Relaxed point defects in SSe2 (C2)

Each is one defect in a periodic cell, named by the atoms that it adds and removes. Nearby atoms may have rearranged, and its site needn't be the most stable one. Unless it was free, the lattice is the bulk crystal's, which may come from another functional.

One Se vacancy (S16Se31, charge +2), loosely relaxed in r2SCAN+rVV10:
47
Lattice="-7.2881 8.8966 0.013 7.2881 8.8966 -0.013 -7.1897 0 -9.6345" pbc="T T T"
S -10.801 7.548 -9.621
S -7.129 9.666 -9.627
S -10.809 12.099 -9.54
Se -2.787 6.173 -8.056
Se -2.776 10.443 -8.107
Se -6.368 12.786 -8.09
Se -6.368 17.338 -8.101
Se -10.017 6.17 -8.047
Se -6.253 8.467 -7.967
Se -10.038 10.62 -8.039
Se -4.433 1.851 -6.389
Se -4.488 6.253 -6.39
Se -0.755 8.278 -6.432
Se -4.374 10.606 -6.405
Se -8.08 12.792 -6.424
Se -4.426 15.068 -6.402
Se -7.985 8.452 -6.306
Se -1.316 12.426 -6.017
S -0.034 5.341 -4.923
S -3.562 3.171 -4.825
S -7.493 4.952 -4.825
S -3.634 7.581 -4.829
S 0.022 9.565 -4.77
S -3.313 12 -4.794
S -3.598 16.451 -4.839
S -7.181 9.801 -4.746
Se -2.697 1.787 -3.286
Se 0.894 4.116 -3.312
Se -2.836 6.193 -3.269
Se 1.025 8.236 -3.306
Se -2.735 15.089 -3.275
Se -6.386 8.406 -3.189
Se 0.856 12.688 -3.243
Se -2.803 10.484 -3.134
Se -0.708 4.42 -1.556
Se 2.888 6.182 -1.612
Se 2.904 10.651 -1.617
Se -0.823 17.335 -1.577
Se -4.474 6.19 -1.544
Se -0.71 8.151 -1.538
Se -4.49 10.871 -1.522
Se -0.836 12.797 -1.549
S -0.08 6.136 -0.405
S -0.057 0.923 -0.001
S 3.664 7.546 -0.015
S 3.755 11.934 -0.013
S -0.023 14.156 -0.004

One Se vacancy (S16Se31, charge -2), loosely relaxed in r2SCAN+rVV10:
47
Lattice="-7.2881 8.8966 0.013 7.2881 8.8966 -0.013 -7.1897 0 -9.6345" pbc="T T T"
S -7.138 0.914 -9.572
S -6.856 5.461 -9.607
S -10.679 7.446 -9.607
S -10.982 12.005 -9.582
S -3.562 11.987 -9.608
Se -2.773 6.188 -8.175
Se -6.431 8.404 -8.061
Se -2.771 10.593 -8.061
Se -6.404 12.789 -8.074
Se -6.299 17.273 -8.062
Se -10.087 10.653 -8.033
Se -9.502 5.881 -7.928
Se -8.027 4.21 -6.456
Se -4.463 6.062 -6.463
Se -4.143 14.973 -6.487
Se -4.477 1.802 -6.366
Se -0.752 8.395 -6.439
Se -4.479 10.583 -6.378
Se -8.079 12.936 -6.379
Se -8.083 8.408 -6.35
S 0.147 5.348 -4.857
S -3.643 7.386 -4.889
S -0.039 9.81 -4.875
S -3.589 16.351 -4.854
S -3.64 3.132 -4.786
S -7.107 5.362 -4.821
S -7.27 9.827 -4.791
S -3.722 11.965 -4.819
Se -2.689 6.101 -3.292
Se 0.812 8.477 -3.282
Se 0.752 12.823 -3.256
Se -2.823 1.765 -3.22
Se -6.443 8.468 -3.218
Se -2.846 10.644 -3.241
Se -6.44 12.825 -3.237
Se -2.798 15.055 -3.228
Se 2.622 6.09 -1.606
Se -0.895 8.434 -1.599
Se 2.773 10.66 -1.553
Se -4.312 6.164 -1.519
Se -4.528 10.643 -1.53
Se -0.918 12.879 -1.532
Se -0.813 17.399 -1.518
Se -0.662 4.193 -1.427
S 3.471 7.479 -0.078
S -0.085 9.762 -0.003
S 0.043 14.187 -0.001

One Se vacancy (S16Se31, charge +1, atomic moments summing to 0.6 μB), loosely relaxed in r2SCAN+rVV10:
47
Lattice="-7.2881 8.8966 0.013 7.2881 8.8966 -0.013 -7.1897 0 -9.6345" pbc="T T T"
S -7.153 0.895 -9.629
S -7.038 5.28 -9.593
S -10.843 7.507 -9.611
S -3.582 7.519 -9.614
S -7.137 9.865 -9.629
S -7.225 14.236 -9.616
Se -2.76 10.496 -8.161
Se -10.045 10.66 -8.095
Se -6.357 12.87 -8.07
Se -6.355 17.284 -8.082
Se -10.027 6.157 -8.048
Se -2.81 6.155 -8.035
Se -6.31 8.516 -8.044
Se -4.461 1.863 -6.463
Se -4.362 10.588 -6.471
Se -4.499 6.219 -6.358
Se -0.739 8.371 -6.409
Se -8.01 8.507 -6.359
Se -8.051 12.843 -6.398
Se -4.439 15.078 -6.389
Se -1.326 12.532 -6.078
S -3.593 3.159 -4.871
S -3.32 12.043 -4.887
S -7.569 5.063 -4.827
S -0.007 5.347 -4.847
S -3.586 7.486 -4.783
S 0.08 9.699 -4.807
S -7.16 9.798 -4.769
S -3.645 16.458 -4.82
Se -2.736 1.798 -3.319
Se 0.824 12.793 -3.271
Se -6.254 12.973 -3.345
Se -2.805 6.124 -3.203
Se 0.871 8.345 -3.225
Se -6.422 8.356 -3.231
Se -2.628 10.564 -3.235
Se -2.849 15.115 -3.224
Se 2.858 10.649 -1.664
Se 2.747 6.181 -1.554
Se -4.365 10.785 -1.64
Se -0.819 17.351 -1.567
Se -0.567 4.034 -1.477
Se -4.504 6.157 -1.535
Se -0.793 8.457 -1.505
Se -0.824 12.87 -1.537
S 3.717 11.955 -0.074
S -3.648 12.085 0.003

One Se vacancy (S16Se31, charge -1, atomic moments summing to 0.6 μB), loosely relaxed in r2SCAN+rVV10:
47
Lattice="-7.2881 8.8966 0.013 7.2881 8.8966 -0.013 -7.1897 0 -9.6345" pbc="T T T"
S -7.192 0.899 -9.578
S -10.903 12.021 -9.575
S -3.554 11.956 -9.609
S -7.137 5.333 -9.506
Se -9.767 6.116 -8.057
Se -2.758 6.16 -8.105
Se -6.389 12.806 -8.08
Se -6.34 17.264 -8.071
Se -6.404 8.425 -8.045
Se -10.041 10.628 -8.046
Se -2.798 10.565 -8.043
Se -7.8 4.266 -6.626
Se -4.448 1.773 -6.392
Se -4.452 6.141 -6.417
Se -0.757 8.352 -6.43
Se -4.469 10.639 -6.353
Se -8.057 12.884 -6.372
Se -4.267 15.044 -6.441
Se -8.08 8.448 -6.345
S -3.599 7.462 -4.85
S -0.033 9.785 -4.886
S -3.617 3.099 -4.81
S -7.288 5.333 -4.811
S 0.109 5.328 -4.828
S -7.268 9.824 -4.772
S -3.562 11.983 -4.812
S -3.573 16.387 -4.814
Se -2.705 6.119 -3.278
Se 0.844 8.457 -3.294
Se 0.812 12.782 -3.279
Se -2.812 1.727 -3.237
Se -6.421 8.468 -3.216
Se -2.821 10.605 -3.226
Se -6.386 12.861 -3.231
Se -2.838 15.022 -3.2
Se -4.383 6.149 -1.575
Se 2.707 6.156 -1.559
Se -0.818 8.4 -1.589
Se 2.79 10.626 -1.564
Se -0.856 12.795 -1.587
Se -4.511 10.69 -1.529
Se -0.816 17.375 -1.538
Se -0.736 4.101 -1.447
S -3.579 7.486 -0.021
S 3.582 7.524 -0.013
S -0.04 9.767 0
S -0.004 14.159 -0.03

One S vacancy (S15Se32, charge +2), relaxed in r2SCAN+rVV10:
47
Lattice="-7.2881 8.8966 0.013 7.2881 8.8966 -0.013 -7.1897 0 -9.6345" pbc="T T T"
S -7.156 5.345 -9.626
S -3.664 7.483 -9.569
S -7.208 9.902 -9.62
S -3.577 12.038 -9.629
Se -9.906 6.155 -8.165
Se -6.359 3.921 -8.078
Se -6.4 8.518 -8.065
Se -2.847 10.63 -8.061
Se -6.339 12.907 -8.094
Se -2.742 6.143 -8.004
Se -9.962 10.702 -8.045
Se -5.832 16.791 -7.624
Se -0.783 12.795 -6.453
Se -4.341 1.818 -6.371
Se -0.42 8.218 -6.357
Se -8.114 8.458 -6.435
Se -4.496 10.757 -6.361
Se -7.994 12.939 -6.352
Se -4.439 15.005 -6.449
Se -4.423 6.286 -6.342
S -7.293 5.283 -4.877
S -3.596 3.229 -4.808
S 0.183 5.329 -4.771
S -3.547 7.665 -4.834
S 0.168 9.725 -4.821
S -7.379 9.757 -4.783
S -3.623 12.102 -4.8
S -3.645 16.407 -4.831
Se -2.871 1.791 -3.259
Se -2.669 6.281 -3.311
Se -6.78 8.231 -3.276
Se -2.77 10.704 -3.262
Se 0.838 12.866 -3.29
Se 0.893 8.408 -3.169
Se -6.384 12.803 -3.175
Se -2.741 15.027 -3.247
Se -1.4 16.753 -2.053
Se -4.37 6.188 -1.665
Se -0.807 3.973 -1.557
Se -4.41 10.654 -1.552
Se 2.752 10.71 -1.58
Se -0.836 12.917 -1.576
Se 2.722 6.166 -1.458
Se -0.822 8.525 -1.542
S -3.53 7.506 -0.053
S -3.638 12.038 0.006
S 0.025 14.285 -0.026

One S vacancy (S15Se32, charge -2), relaxed in r2SCAN+rVV10:
47
Lattice="-7.2881 8.8966 0.013 7.2881 8.8966 -0.013 -7.1897 0 -9.6345" pbc="T T T"
S -7.011 5.258 -9.632
Se -9.903 6.176 -8.175
Se -6.341 3.811 -8.062
Se -2.668 6.217 -8.148
Se -6.268 8.35 -8.138
Se -10.148 10.545 -8.126
Se -2.682 10.58 -8.092
Se -6.389 12.933 -8.148
Se -6.457 17.141 -7.972
Se -4.405 6.127 -6.489
Se -4.463 10.618 -6.465
Se -4.237 14.996 -6.461
Se -4.483 1.59 -6.376
Se -8.036 4.034 -6.372
Se -7.939 8.388 -6.441
Se -8.008 13.007 -6.414
Se -0.849 8.448 -6.303
S -7.321 9.911 -4.951
S -3.791 7.529 -4.883
S -3.494 16.385 -4.88
S -3.656 2.989 -4.84
S -7.108 5.299 -4.785
S 0.206 5.352 -4.831
S 0.011 9.805 -4.761
S -3.688 11.905 -4.809
Se -2.773 6.221 -3.368
Se -2.692 1.689 -3.286
Se 0.893 8.419 -3.261
Se -6.368 12.759 -3.259
Se -2.658 15.056 -3.29
Se -3.081 10.531 -3.205
Se 0.822 12.752 -3.217
Se -6.972 8.85 -3
Se -4.417 6.143 -1.651
Se 2.92 6.133 -1.663
Se -0.763 4.014 -1.594
Se -0.783 8.386 -1.575
Se -5.064 10.332 -1.62
Se 2.895 10.607 -1.607
Se -0.885 12.888 -1.565
Se -0.088 0.417 -0.285
S -3.688 7.517 -0.076
S 3.745 7.534 -0.124
S -0.01 14.321 -0.076
S 0.032 9.734 -0.014
S -3.88 11.788 -0.036
S 3.693 11.953 -0.029

One S vacancy (S15Se32, charge +1, atomic moments summing to 0.6 μB), loosely relaxed in r2SCAN+rVV10:
47
Lattice="-7.2881 8.8966 0.013 7.2881 8.8966 -0.013 -7.1897 0 -9.6345" pbc="T T T"
S -3.691 7.472 -9.57
S -7.258 9.843 -9.576
S -10.807 11.977 -9.609
S -3.532 12.019 -9.623
Se -6.22 3.849 -8.101
Se -9.88 6.211 -8.131
Se 0.894 8.527 -8.055
Se -2.766 10.615 -8.081
Se -6.34 12.898 -8.085
Se -2.701 6.167 -8.026
Se -6.424 8.491 -8.018
Se -10.049 10.594 -8.028
Se -7.958 3.916 -6.473
Se -4.479 1.706 -6.39
Se -4.389 6.204 -6.355
Se -8.126 8.425 -6.371
Se -0.66 8.452 -6.411
Se -4.398 10.733 -6.353
Se -8.002 12.958 -6.373
Se -4.241 14.972 -6.426
S -7.174 5.257 -4.885
S 0.162 5.418 -4.855
S -3.657 3.117 -4.815
S -3.604 7.585 -4.802
S -3.441 11.986 -4.766
S -3.683 16.427 -4.849
S -7.343 9.742 -4.744
S 0.088 9.81 -4.741
Se -2.702 6.226 -3.264
Se 0.895 12.819 -3.269
Se -6.294 12.906 -3.306
Se -2.657 15.151 -3.256
Se -2.911 1.749 -3.243
Se -6.725 8.24 -3.23
Se 0.814 8.416 -3.167
Se -2.788 10.548 -3.195
Se -1.352 16.773 -1.977
Se -0.641 4 -1.6
Se -4.4 6.151 -1.599
Se -0.79 12.911 -1.579
Se 2.746 6.141 -1.475
Se -0.871 8.439 -1.486
Se -4.511 10.679 -1.542
Se 2.726 10.692 -1.537
S 0.251 5.319 -0.023
S -3.693 7.527 0
S 0.047 14.278 -0.012

One S vacancy (S15Se32, charge -1, atomic moments summing to 0.6 μB), loosely relaxed in r2SCAN+rVV10:
47
Lattice="-7.2881 8.8966 0.013 7.2881 8.8966 -0.013 -7.1897 0 -9.6345" pbc="T T T"
S -7.216 9.706 -9.633
S -10.89 11.895 -9.622
Se -6.378 12.893 -8.153
Se -6.353 3.897 -8.09
Se -9.957 6.141 -8.133
Se -2.673 6.193 -8.139
Se -6.35 8.342 -8.077
Se 0.786 8.385 -8.136
Se -10.104 10.522 -8.089
Se -2.735 10.568 -8.1
Se -4.387 6.145 -6.459
Se -4.339 15.032 -6.451
Se -4.484 1.64 -6.386
Se -8.04 3.999 -6.391
Se -8.023 8.363 -6.388
Se -0.878 8.393 -6.384
Se -4.473 10.611 -6.436
Se -8.029 12.892 -6.444
S 0.112 5.334 -4.887
S -3.566 16.398 -4.867
S -3.582 2.949 -4.803
S -7.162 5.293 -4.8
S -3.694 7.507 -4.848
S -0.02 9.734 -4.826
S -7.289 9.815 -4.828
S -3.645 11.946 -4.839
Se -2.747 6.167 -3.325
Se 0.849 8.369 -3.286
Se 0.853 12.748 -3.266
Se -6.39 12.825 -3.306
Se -2.713 15.067 -3.288
Se -2.786 1.597 -3.223
Se -2.924 10.58 -3.25
Se -6.656 8.722 -3.042
Se -0.786 3.989 -1.622
Se -4.424 6.129 -1.636
Se 2.883 6.158 -1.635
Se -0.83 8.363 -1.581
Se -4.707 10.534 -1.593
Se 2.784 10.587 -1.581
Se -0.849 12.836 -1.607
Se -0.118 0.761 -0.251
S -3.667 7.489 -0.057
S 3.727 7.539 -0.088
S -0.006 14.256 -0.101
S 0.075 5.293 -0.026
S 3.646 11.94 -0.033

One interstitial Se atom (S16Se33, charge +2), loosely relaxed in r2SCAN+rVV10:
49
Lattice="-7.2881 8.8966 0.013 7.2881 8.8966 -0.013 -7.1897 0 -9.6345" pbc="T T T"
S -3.655 7.445 -9.635
S -10.866 7.518 -9.56
S -3.398 12.03 -9.618
S -7.336 0.737 -9.535
Se -9.493 10.825 -8.301
Se -6.289 4.063 -8.134
Se -2.819 6.108 -8.066
Se -6.244 12.861 -8.15
Se -9.953 6.139 -8.049
Se 0.541 8.134 -8.023
Se -6.315 8.262 -8.023
Se -2.757 10.568 -8.045
Se -11.283 9.674 -7.384
Se -7.967 3.979 -6.428
Se -1.191 8.136 -6.416
Se -8.067 8.339 -6.38
Se -4.441 10.761 -6.376
Se -7.892 12.856 -6.438
Se -4.358 14.999 -6.384
Se -4.489 6.129 -6.338
Se -4.848 2.295 -5.784
S 0.096 5.369 -4.858
S -0.328 9.573 -4.903
S -7.239 5.351 -4.85
S -3.801 7.588 -4.797
S -7.292 9.705 -4.807
S -3.48 11.996 -4.792
S -3.145 3.081 -4.706
S -3.537 16.28 -4.748
Se 0.715 8.412 -3.361
Se 1.156 12.951 -3.371
Se -2.828 6.269 -3.273
Se -6.367 12.871 -3.309
Se -2.617 1.537 -3.163
Se -6.533 8.373 -3.172
Se -2.82 10.54 -3.222
Se -2.787 14.931 -3.156
Se -0.54 12.657 -1.736
Se -0.76 3.98 -1.639
Se 2.718 6.101 -1.584
Se -4.461 6.194 -1.553
Se -0.866 8.225 -1.564
Se 2.95 10.719 -1.576
Se -4.415 10.786 -1.494
Se -0.947 17.21 -1.525
S -0.017 5.37 -0.058
S 0.21 9.508 -0.095
S -3.338 12.154 -0.116
S -0.005 14.098 -0.142

One interstitial Se atom (S16Se33, charge +1, atomic moments summing to 0.7 μB), loosely relaxed in r2SCAN+rVV10:
49
Lattice="-7.2881 8.8966 0.013 7.2881 8.8966 -0.013 -7.1897 0 -9.6345" pbc="T T T"
S -10.902 7.521 -9.559
S -3.63 7.48 -9.612
S -7.29 0.664 -9.521
Se -9.574 10.852 -8.345
Se -6.216 12.84 -8.161
Se -6.309 4.038 -8.121
Se -9.965 6.142 -8.062
Se -2.843 6.094 -8.051
Se -2.706 10.558 -8.064
Se 0.524 8.056 -7.986
Se -6.294 8.27 -8.019
Se -11.348 9.708 -7.412
Se -8.005 3.995 -6.429
Se -1.21 8.142 -6.379
Se -8.05 8.413 -6.388
Se -4.407 10.721 -6.398
Se -7.873 12.838 -6.449
Se -4.344 14.959 -6.387
Se -4.506 6.125 -6.326
Se -4.879 2.274 -5.718
S 0.117 5.335 -4.87
S -0.343 9.585 -4.893
S -7.28 5.366 -4.846
S -3.787 7.574 -4.78
S -7.217 9.721 -4.788
S -3.466 11.959 -4.805
S -3.566 16.313 -4.783
S -3.141 3.087 -4.724
Se 0.714 8.402 -3.354
Se 1.097 12.953 -3.378
Se -6.31 12.868 -3.304
Se -2.561 1.554 -3.194
Se -2.82 6.272 -3.242
Se -6.5 8.347 -3.172
Se -2.837 10.5 -3.227
Se -2.82 14.974 -3.179
Se -0.597 12.674 -1.727
Se -0.719 3.936 -1.644
Se 2.705 6.18 -1.584
Se 2.996 10.691 -1.609
Se -4.475 6.18 -1.543
Se -0.826 8.339 -1.523
Se -4.456 10.782 -1.522
Se -0.933 17.183 -1.532
S -0.01 5.343 -0.063
S 0.283 9.599 -0.052
S -3.439 12.195 -0.149
S -0.023 14.084 -0.121
S 3.831 11.999 -0.012

One interstitial S atom (S17Se32, charge +2), loosely relaxed in r2SCAN+rVV10:
49
Lattice="-7.2881 8.8966 0.013 7.2881 8.8966 -0.013 -7.1897 0 -9.6345" pbc="T T T"
S -7.332 0.774 -9.552
S -3.649 7.438 -9.638
S -10.91 7.546 -9.577
S -3.423 12.009 -9.618
Se -9.516 10.832 -8.327
Se -6.293 4.043 -8.134
Se -2.794 6.106 -8.077
Se -9.99 6.176 -8.069
Se -6.271 12.866 -8.147
Se -6.289 8.238 -7.998
Se 0.627 8.229 -8.023
Se -2.762 10.562 -8.041
S -11.083 9.734 -7.288
Se -7.977 3.963 -6.44
Se -1.114 8.167 -6.419
Se -8.042 8.305 -6.368
Se -4.445 10.759 -6.372
Se -7.916 12.862 -6.433
Se -4.386 15.007 -6.405
Se -4.456 6.109 -6.345
Se -4.785 2.213 -5.889
S 0.078 5.376 -4.857
S -0.289 9.579 -4.874
S -7.227 5.313 -4.848
S -3.789 7.585 -4.811
S -7.283 9.685 -4.806
S -3.478 11.991 -4.788
S -3.591 16.309 -4.774
S -3.202 3.106 -4.692
Se 1.105 12.883 -3.359
Se -2.825 6.278 -3.269
Se 0.733 8.392 -3.333
Se -6.385 12.88 -3.309
Se -2.635 1.557 -3.175
Se -6.524 8.353 -3.171
Se -2.828 10.529 -3.225
Se -2.806 14.98 -3.189
Se -0.593 12.665 -1.716
Se -0.774 3.997 -1.635
Se 2.718 6.103 -1.588
Se -4.462 6.191 -1.555
Se 2.937 10.684 -1.571
Se -0.849 8.24 -1.532
Se -4.451 10.741 -1.519
Se -0.937 17.216 -1.522
S 0.232 9.503 -0.062
S -3.43 12.128 -0.115
S -0.02 14.112 -0.136
S -0.018 5.37 -0.049

One interstitial S atom (S17Se32, charge -2), loosely relaxed in r2SCAN+rVV10:
49
Lattice="-7.2881 8.8966 0.013 7.2881 8.8966 -0.013 -7.1897 0 -9.6345" pbc="T T T"
S -7.078 0.739 -9.626
S -3.556 7.732 -9.611
S -6.952 9.921 -9.602
Se -2.59 10.596 -8.173
Se -6.282 4.045 -8.14
Se -2.878 6.19 -8.09
Se -10.264 10.599 -8.101
Se -6.439 12.828 -8.067
Se -10.235 5.588 -8.046
Se -6.185 8.573 -7.972
Se -6.415 17.144 -8.027
S -9.652 8.545 -7.747
Se -0.903 8.349 -6.45
Se -0.728 12.706 -6.476
Se -4.577 1.986 -6.383
Se -4.243 10.644 -6.426
Se -8.098 12.823 -6.365
Se -4.564 14.83 -6.364
Se -4.461 6.279 -6.316
Se -7.798 8.958 -6.225
S -0.105 5.447 -4.89
S -0.206 9.769 -4.898
S -3.416 12.042 -4.881
S -3.547 16.246 -4.912
S -3.567 3.141 -4.785
S -7.35 5.11 -4.777
S -3.542 7.533 -4.693
S -6.369 9.847 -4.399
Se -2.637 1.66 -3.402
Se 0.953 4.244 -3.329
Se 0.757 8.475 -3.305
Se -2.718 6.064 -3.231
Se -2.822 10.691 -3.196
Se 0.683 12.568 -3.236
Se -6.144 8.137 -3.056
Se -3.075 15.028 -3.133
Se -0.738 3.914 -1.669
Se -4.492 5.688 -1.693
Se 2.98 10.451 -1.721
Se -7.999 8.336 -1.587
Se -4.492 11.102 -1.58
Se 2.502 6.665 -1.533
Se -1.037 12.711 -1.541
Se -0.746 8.562 -1.437
S -3.761 12.752 -0.33
S 3.696 11.868 -0.145
S -0.21 5.287 -0.016
S -3.748 7.016 -0.012
S -0.104 14.119 -0.041

One interstitial S atom (S17Se32, charge +1, atomic moments summing to 0.7 μB), relaxed in r2SCAN+rVV10:
49
Lattice="-7.2881 8.8966 0.013 7.2881 8.8966 -0.013 -7.1897 0 -9.6345" pbc="T T T"
S -10.906 7.541 -9.56
S -3.643 7.456 -9.622
S -7.311 0.712 -9.55
Se -9.586 10.816 -8.347
Se -6.229 12.824 -8.154
Se -6.301 4.05 -8.113
Se -2.835 6.078 -8.066
Se -9.974 6.157 -8.066
Se -2.7 10.552 -8.056
Se 0.565 8.148 -8.003
Se -6.273 8.243 -8.021
S -11.196 9.763 -7.334
Se -7.995 4.025 -6.421
Se -1.192 8.149 -6.405
Se -8.025 8.368 -6.393
Se -4.412 10.699 -6.4
Se -7.888 12.838 -6.443
Se -4.364 14.97 -6.394
Se -4.492 6.12 -6.326
Se -4.835 2.233 -5.841
S 0.096 5.35 -4.869
S -0.338 9.566 -4.879
S -7.249 5.368 -4.816
S -3.766 7.571 -4.778
S -7.224 9.702 -4.797
S -3.475 11.952 -4.821
S -3.592 16.322 -4.788
S -3.195 3.122 -4.728
Se 1.068 12.907 -3.354
Se 0.708 8.372 -3.34
Se -6.33 12.876 -3.306
Se -2.574 1.597 -3.206
Se -2.806 6.267 -3.236
Se -6.503 8.345 -3.171
Se -2.836 10.509 -3.226
Se -2.826 14.98 -3.2
Se -0.621 12.697 -1.688
Se -0.721 3.975 -1.624
Se 2.7 6.14 -1.592
Se 2.983 10.683 -1.61
Se -4.464 6.188 -1.531
Se -0.836 8.318 -1.513
Se -4.483 10.739 -1.536
Se -0.947 17.201 -1.544
S 0.28 9.58 -0.053
S -3.49 12.14 -0.129
S -0.001 14.109 -0.097
S -0.002 5.384 -0.046
S 3.823 11.983 -0.014

One interstitial S atom (S17Se32, charge -1, atomic moments summing to 0.7 μB), loosely relaxed in r2SCAN+rVV10:
49
Lattice="-7.2881 8.8966 0.013 7.2881 8.8966 -0.013 -7.1897 0 -9.6345" pbc="T T T"
S -7.048 0.768 -9.577
S -11.017 7.029 -9.611
S -3.492 7.658 -9.551
Se -6.33 4.052 -8.156
Se -2.578 10.59 -8.161
Se -10.346 10.657 -8.058
Se -6.392 12.831 -8.077
Se -10.257 5.624 -8.007
Se -2.851 6.11 -8.05
Se -6.166 8.583 -8.034
Se -6.425 17.16 -7.975
S -9.606 8.63 -7.709
Se -0.727 12.761 -6.468
Se -0.917 8.39 -6.41
Se -4.258 10.63 -6.447
Se -8.068 12.753 -6.407
Se -4.595 1.979 -6.289
Se -4.493 6.219 -6.324
Se -7.803 8.958 -6.302
Se -4.568 14.866 -6.308
S -0.195 5.447 -4.946
S -3.386 12.001 -4.909
S -3.556 16.282 -4.871
S -7.376 5.226 -4.808
S -0.147 9.76 -4.848
S -3.507 3.123 -4.743
S -3.593 7.473 -4.703
S -6.361 9.924 -4.277
Se -2.566 1.627 -3.384
Se 0.905 4.359 -3.371
Se 0.71 8.418 -3.261
Se -2.705 10.629 -3.304
Se 0.754 12.695 -3.3
Se -2.762 6.049 -3.196
Se -2.992 15.048 -3.136
Se -6.23 8.157 -3.039
Se -4.532 10.928 -1.775
Se -0.737 3.92 -1.672
Se 3.031 10.431 -1.717
Se -4.544 5.73 -1.633
Se -0.903 12.757 -1.597
Se 2.59 6.57 -1.496
Se -0.756 17.286 -1.529
Se -0.8 8.541 -1.426
S -3.933 12.584 -0.569
S 3.703 11.852 -0.14
S -0.208 5.321 -0.034
S 0.252 9.916 -0.011
S -0.086 14.148 -0.031

S in place of one Se atom (S17Se31, charge -2), relaxed in r2SCAN+rVV10:
48
Lattice="-7.2881 8.8966 0.013 7.2881 8.8966 -0.013 -7.1897 0 -9.6345" pbc="T T T"
S -7.099 0.783 -9.573
S -10.819 7.406 -9.576
S -7.302 9.926 -9.615
S -3.682 12.011 -9.575
S -7.132 14.217 -9.615
S -10.623 11.894 -9.488
S -5.84 4.971 -9.114
Se -2.578 6.215 -8.056
Se -6.435 8.466 -8.127
Se -2.843 10.67 -8.003
Se -6.411 12.814 -8.03
Se -6.201 17.196 -8.043
Se -9.972 10.441 -7.939
Se -9.721 5.777 -7.742
Se -4.471 1.76 -6.376
Se -4.35 6.242 -6.431
Se -8.026 8.323 -6.361
Se -0.666 8.373 -6.397
Se -0.886 12.977 -6.445
Se -4.566 10.658 -6.32
Se -8.109 12.852 -6.339
Se -4.353 15.054 -6.335
S -7.042 5.283 -4.944
S -3.61 3.026 -4.757
S 0.02 5.265 -4.755
S -3.538 7.569 -4.839
S -7.308 9.741 -4.781
S 0.092 9.748 -4.822
S -3.881 12.083 -4.777
S -3.629 16.469 -4.808
Se -2.74 6.193 -3.269
Se -2.82 10.795 -3.283
Se 0.812 12.828 -3.324
Se -2.645 15.193 -3.296
Se -2.896 1.605 -3.171
Se -6.323 8.431 -3.243
Se 0.8 8.404 -3.172
Se 0.654 3.87 -3.127
Se -4.43 6.196 -1.555
Se -0.979 8.668 -1.579
Se -0.853 12.947 -1.578
Se -1.102 3.925 -1.542
Se -8.009 8.363 -1.545
Se 2.708 10.613 -1.504
Se -4.381 10.698 -1.469
Se 2.908 5.89 -1.395
S -0.391 5.605 -0.222
S 3.755 7.453 -0.032

S in place of one Se atom (S17Se31, charge -1, atomic moments summing to 0.6 μB), relaxed in r2SCAN+rVV10:
48
Lattice="-7.2881 8.8966 0.013 7.2881 8.8966 -0.013 -7.1897 0 -9.6345" pbc="T T T"
S -7.125 0.908 -9.595
S -7.214 5.439 -9.617
S -10.763 7.466 -9.6
S -3.587 7.538 -9.638
S -7.166 9.773 -9.633
S -10.691 11.966 -9.596
S -3.594 12.051 -9.637
S -7.187 14.182 -9.622
S -6.279 4.3 -8.273
Se -2.787 6.195 -8.068
Se -6.357 8.382 -8.068
Se -2.744 10.707 -8.076
Se -6.36 12.818 -8.058
Se -9.891 6.055 -8.023
Se -9.914 10.569 -8.043
Se -6.353 17.278 -8.048
Se -4.372 1.768 -6.421
Se -4.544 6.141 -6.408
Se -8.031 8.387 -6.359
Se -0.769 8.46 -6.399
Se -4.462 10.639 -6.377
Se -8.069 12.848 -6.372
Se -4.377 15.066 -6.377
Se -0.929 12.95 -6.287
S 0.062 9.837 -4.853
S -3.574 3.104 -4.835
S -7.264 5.342 -4.784
S 0.026 5.323 -4.827
S -3.669 7.498 -4.836
S -7.219 9.759 -4.793
S -3.743 11.997 -4.792
S -3.568 16.393 -4.796
Se -2.796 6.164 -3.278
Se 0.871 8.448 -3.293
Se -2.782 10.642 -3.284
Se 0.889 12.864 -3.269
Se -2.767 1.749 -3.244
Se 0.809 3.964 -3.233
Se -6.387 8.41 -3.209
Se -2.802 15.021 -3.201
Se 2.762 6.169 -1.567
Se -0.815 8.464 -1.603
Se 2.826 10.669 -1.581
Se -0.797 12.826 -1.568
Se -0.871 4.042 -1.539
Se -4.458 6.179 -1.54
Se -8.068 8.47 -1.513
Se -4.394 10.662 -1.523
